Relaxed structures: Pm-3m NiAl(110) on Fm-3m Rb2Te(110)

9 cells of NiAl(110) on 2 of Rb2Te(110), with [001] along [001]; the film is strained by −1.0% and −1.0% in the plane and +0.7% along its normal. The learned potential PET-MAD placed the film on the substrate, for up to three pairs of terminations. DFT then relaxed up to 6 Å on each side of the interface, with the rest of the substrate held and the rest of the film rigid, and the same atoms of each slab alone.

The interface (54 Al, 54 Ni, 24 Rb and 12 Te atoms), relaxed in r2SCAN+rVV10:
144
Lattice="0 8.4885 0 -12.0045 0 0 0 0 43.2" pbc="T T F"
Rb -6.007 2.265 7.475
Rb -0.005 2.265 7.475
Rb -6.009 6.221 7.476
Rb -0.007 6.221 7.476
Te -9.012 4.243 7.604
Te -3.01 4.243 7.604
Te -6.011 8.488 10.371
Te -0.008 8.488 10.371
Rb -9.007 2.107 10.498
Rb -3.005 2.107 10.498
Rb -9.005 6.378 10.494
Rb -3.003 6.378 10.494
Rb -6.002 2.122 13.45
Rb 0 2.122 13.45
Te -9.003 4.244 13.45
Te -3.001 4.244 13.45
Rb -6.002 6.366 13.45
Rb 0 6.366 13.45
Te -6.002 0 16.451
Te 0 0 16.451
Rb -9.003 2.122 16.451
Rb -3.001 2.122 16.451
Rb -9.003 6.366 16.451
Rb -3.001 6.366 16.451
Rb -0.015 2.18 19.343
Rb -0.012 6.267 19.306
Te -8.95 4.215 19.403
Te -3.082 4.218 19.4
Rb -6.013 2.104 19.531
Rb -6.017 6.355 19.62
Te -0.034 8.453 22.119
Rb -9.194 2.048 22.415
Rb -2.866 2.062 22.416
Rb -9.321 6.245 22.434
Rb -2.75 6.244 22.435
Te -6.033 8.245 23.245
Al -0.034 8.211 25.109
Al -0.034 2.561 25.449
Al -0.034 5.37 25.444
Ni -6.036 1.127 25.523
Al -8.039 5.35 25.541
Al -4.032 5.349 25.541
Ni -6.036 6.802 25.511
Al -8.093 8.21 25.478
Al -3.979 8.21 25.477
Ni -10.05 1.126 25.632
Ni -2.022 1.126 25.633
Al -8.04 2.57 25.57
Al -4.032 2.571 25.569
Ni -10.04 3.963 25.607
Ni -6.036 3.961 25.627
Ni -2.031 3.963 25.607
Ni -10.05 6.798 25.634
Ni -2.022 6.798 25.634
Ni -0.034 1.102 27.497
Al -6.036 2.534 27.538
Ni -0.034 3.965 27.547
Al -6.036 5.392 27.53
Ni -8.031 6.803 27.546
Ni -4.041 6.803 27.546
Ni -0.034 6.815 27.509
Al -6.036 8.203 27.519
Ni -8.028 1.114 27.556
Ni -4.044 1.114 27.556
Al -10.043 2.55 27.558
Al -2.029 2.55 27.558
Ni -8.036 3.966 27.602
Ni -4.036 3.966 27.602
Al -10.042 5.373 27.559
Al -2.03 5.373 27.559
Al -10.043 8.205 27.559
Al -2.029 8.205 27.559
Ni -10.042 1.127 29.568
Ni -6.036 1.127 29.557
Ni -2.03 1.127 29.568
Al -8.037 2.538 29.583
Al -4.035 2.538 29.583
Al -0.034 2.537 29.56
Ni -10.045 3.961 29.573
Ni -6.036 3.963 29.56
Ni -2.027 3.961 29.573
Al -8.038 5.386 29.583
Al -4.035 5.386 29.583
Al -0.034 5.383 29.563
Ni -10.044 6.794 29.57
Ni -6.036 6.792 29.554
Ni -2.029 6.794 29.57
Al -8.035 8.203 29.578
Al -4.037 8.203 29.578
Al -0.034 8.206 29.566
Ni -8.037 1.131 31.605
Ni -4.035 1.131 31.605
Ni -0.034 1.131 31.605
Al -10.038 2.546 31.597
Al -6.036 2.546 31.597
Al -2.035 2.546 31.597
Ni -8.037 3.961 31.605
Ni -4.035 3.961 31.605
Ni -0.034 3.961 31.605
Al -10.038 5.376 31.597
Al -6.036 5.376 31.597
Al -2.035 5.376 31.597
Ni -8.037 6.79 31.605
Ni -4.035 6.79 31.605
Ni -0.034 6.79 31.605
Al -10.038 8.205 31.597
Al -6.036 8.205 31.597
Al -2.035 8.205 31.597
Ni -10.037 1.131 33.585
Ni -6.036 1.131 33.585
Ni -2.034 1.131 33.585
Al -8.037 2.546 33.638
Al -4.035 2.546 33.638
Al -0.034 2.546 33.638
Ni -10.037 3.961 33.585
Ni -6.036 3.961 33.585
Ni -2.034 3.961 33.585
Al -8.037 5.376 33.638
Al -4.035 5.376 33.638
Al -0.034 5.376 33.638
Ni -10.037 6.79 33.585
Ni -6.036 6.79 33.585
Ni -2.034 6.79 33.585
Al -8.037 8.206 33.638
Al -4.035 8.206 33.638
Al -0.034 8.206 33.638
Ni -8.038 1.132 35.571
Ni -4.036 1.132 35.571
Ni -0.035 1.132 35.571
Ni -8.038 3.961 35.571
Ni -4.036 3.961 35.571
Ni -0.035 3.961 35.571
Ni -8.038 6.791 35.571
Ni -4.036 6.791 35.571
Ni -0.035 6.791 35.571
Al -10.038 2.547 35.722
Al -6.037 2.547 35.722
Al -2.035 2.547 35.722
Al -10.038 5.377 35.722
Al -6.037 5.377 35.722
Al -2.035 5.377 35.722
Al -10.038 8.206 35.722
Al -6.037 8.206 35.722
Al -2.035 8.206 35.722

The strained slab of Pm-3m NiAl(110) alone (54 Al and 54 Ni atoms), relaxed in r2SCAN+rVV10:
108
Lattice="0 8.4885 0 -12.0045 0 0 0 0 24" pbc="T T F"
Al -8.038 2.538 6.85
Al -4.036 2.538 6.85
Al -0.035 2.538 6.85
Al -8.038 5.368 6.85
Al -4.036 5.368 6.85
Al -0.035 5.368 6.85
Al -8.038 8.197 6.85
Al -4.036 8.197 6.85
Al -0.035 8.197 6.85
Ni -10.038 1.123 7.042
Ni -6.037 1.123 7.042
Ni -2.035 1.123 7.042
Ni -10.038 3.953 7.042
Ni -6.037 3.953 7.042
Ni -2.035 3.953 7.042
Ni -10.038 6.782 7.042
Ni -6.037 6.782 7.042
Ni -2.035 6.782 7.042
Ni -8.037 1.123 8.974
Ni -4.036 1.123 8.974
Ni -0.034 1.123 8.974
Al -10.038 2.538 8.961
Al -6.037 2.538 8.961
Al -2.035 2.538 8.961
Ni -8.037 3.953 8.974
Ni -4.036 3.953 8.974
Ni -0.034 3.953 8.974
Al -10.038 5.368 8.961
Al -6.037 5.368 8.961
Al -2.035 5.368 8.961
Ni -8.037 6.782 8.974
Ni -4.036 6.782 8.974
Ni -0.034 6.782 8.974
Al -10.038 8.197 8.961
Al -6.037 8.197 8.961
Al -2.035 8.197 8.961
Ni -10.038 1.123 10.975
Ni -6.036 1.123 10.975
Ni -2.035 1.123 10.975
Al -8.037 2.538 10.989
Al -4.035 2.538 10.989
Al -0.034 2.538 10.989
Ni -10.038 3.953 10.975
Ni -6.036 3.953 10.975
Ni -2.035 3.953 10.975
Al -8.037 5.367 10.989
Al -4.035 5.367 10.989
Al -0.034 5.367 10.989
Ni -10.038 6.782 10.975
Ni -6.036 6.782 10.975
Ni -2.035 6.782 10.975
Al -8.037 8.197 10.989
Al -4.035 8.197 10.989
Al -0.034 8.197 10.989
Ni -8.037 1.123 13.016
Ni -4.035 1.123 13.016
Ni -0.034 1.123 13.016
Al -10.038 2.538 13.008
Al -6.036 2.538 13.008
Al -2.035 2.538 13.008
Ni -8.037 3.952 13.016
Ni -4.035 3.952 13.016
Ni -0.034 3.952 13.016
Al -10.038 5.367 13.008
Al -6.036 5.367 13.008
Al -2.035 5.367 13.008
Ni -8.037 6.782 13.016
Ni -4.035 6.782 13.016
Ni -0.034 6.782 13.016
Al -10.038 8.197 13.008
Al -6.036 8.197 13.008
Al -2.035 8.197 13.008
Ni -10.037 1.123 14.996
Ni -6.036 1.123 14.996
Ni -2.034 1.123 14.996
Al -8.037 2.538 15.049
Al -4.035 2.538 15.049
Al -0.034 2.538 15.049
Ni -10.037 3.952 14.996
Ni -6.036 3.952 14.996
Ni -2.034 3.952 14.996
Al -8.037 5.368 15.049
Al -4.035 5.368 15.049
Al -0.034 5.368 15.049
Ni -10.037 6.782 14.996
Ni -6.036 6.782 14.996
Ni -2.034 6.782 14.996
Al -8.037 8.197 15.049
Al -4.035 8.197 15.049
Al -0.034 8.197 15.049
Ni -8.038 1.123 16.983
Ni -4.036 1.123 16.983
Ni -0.035 1.123 16.983
Ni -8.038 3.953 16.983
Ni -4.036 3.953 16.983
Ni -0.035 3.953 16.983
Ni -8.038 6.782 16.983
Ni -4.036 6.782 16.983
Ni -0.035 6.782 16.983
Al -10.038 2.539 17.133
Al -6.037 2.539 17.133
Al -2.035 2.539 17.133
Al -10.038 5.368 17.133
Al -6.037 5.368 17.133
Al -2.035 5.368 17.133
Al -10.038 8.198 17.133
Al -6.037 8.198 17.133
Al -2.035 8.198 17.133
